Relaxed surfaces of CaMn4O5 (R-3m)

Miller indices refer to the conventional cell with roughly a = 3.2 Å, c = 39.2 Å. A slab's termination, or an adsorbate's site, needn't be the most stable one. Unless it was free, the lattice is the bulk crystal's, which may come from another functional.

A (1 0 -1 10) slab (5 Ca, 20 Mn and 25 O atoms), relaxed in r2SCAN+U:
50
Lattice="3.2127 0 0 0 15.8298 0 0 0 24.1826" pbc="T T F"
Ca 1.606 4.379 7.4
O 0 6.139 7.456
O 0 2.681 7.562
Mn 1.606 7.708 7.577
O 0 9.282 7.622
Mn 1.606 1.156 7.685
Mn 1.606 10.82 7.687
O 0 12.37 7.698
Mn 1.606 13.904 7.726
O 0 15.442 7.704
Mn 0 2.825 9.81
O 1.606 4.362 9.752
Ca 0 6.036 9.763
O 1.606 7.735 9.767
Mn 0 9.313 9.811
O 1.606 1.266 9.868
O 1.606 10.863 9.872
Mn 0 12.418 9.891
O 1.606 13.968 9.911
Mn 0 15.532 9.886
Mn 1.606 1.332 12.068
O 0 2.898 12.06
Mn 1.606 4.432 12.091
O 0 5.987 12.11
Ca 1.606 7.68 12.091
O 0 9.372 12.073
Mn 1.606 10.927 12.092
O 0 12.46 12.122
Mn 1.606 14.027 12.114
O 0 15.594 12.091
O 1.606 1.391 14.272
Mn 0 2.941 14.292
O 1.606 4.495 14.311
O 1.606 14.092 14.314
Mn 0 15.657 14.296
Mn 0 6.046 14.371
O 1.606 7.624 14.416
Ca 0 9.324 14.421
O 1.606 10.996 14.431
Mn 0 12.534 14.372
Mn 1.606 1.455 16.456
O 0 2.989 16.484
Mn 1.606 4.539 16.496
Mn 1.606 14.203 16.497
O 0 15.747 16.479
O 0 6.076 16.56
Mn 1.606 7.651 16.606
O 0 12.678 16.621
O 0 9.22 16.728
Ca 1.606 10.98 16.783
